Relaxed structures: F-43m ZnS(110) on F-43m SiC(110)

2 cells of ZnS(110) on 3 of SiC(110), with [001] along [1-1-2]; the film is strained by −0.8% and −0.8% in the plane and +0.7% along its normal. The learned potential PET-MAD placed the film on the substrate, for up to three pairs of terminations. DFT then relaxed up to 6 Å on each side of the interface, with the rest of the substrate held and the rest of the film rigid, and the same atoms of each slab alone.

The strained slab of F-43m ZnS(110) alone (20 S and 20 Zn atoms), relaxed in r2SCAN+rVV10:
40
Lattice="3.0762 4.3503 0 -6.1523 4.3503 0 0 0 30.72" pbc="T T F"
S -0.673 2.86 6.625
S -3.75 5.035 6.626
Zn 1.477 2.639 7.199
Zn -1.598 4.815 7.197
Zn -1.37 1.87 8.588
Zn -4.448 4.045 8.587
S 2.462 4.027 8.695
S -0.614 6.203 8.696
S -0.623 2.924 10.562
Zn 1.696 2.941 10.608
S -3.7 5.099 10.561
Zn -1.38 5.116 10.608
Zn -1.369 1.865 12.493
Zn -4.446 4.04 12.493
S 2.467 4.028 12.493
S -0.609 6.203 12.493
S -0.609 2.94 14.405
Zn 1.707 2.952 14.405
S -3.685 5.115 14.405
Zn -1.369 5.127 14.405
Zn -1.369 1.865 16.317
Zn -4.446 4.04 16.317
S 2.467 4.028 16.317
S -0.609 6.203 16.317
S -0.609 2.94 18.229
Zn 1.707 2.952 18.229
S -3.685 5.115 18.229
Zn -1.369 5.127 18.229
Zn -1.376 1.854 20.11
Zn -4.452 4.029 20.11
S 2.456 4.01 20.163
S -0.62 6.186 20.163
S -0.611 2.94 22.026
S -3.687 5.116 22.026
Zn 1.709 2.959 22.135
Zn -1.367 5.134 22.135
Zn -1.593 1.554 23.522
Zn -4.67 3.729 23.522
S 2.407 3.947 24.095
S -0.669 6.122 24.095
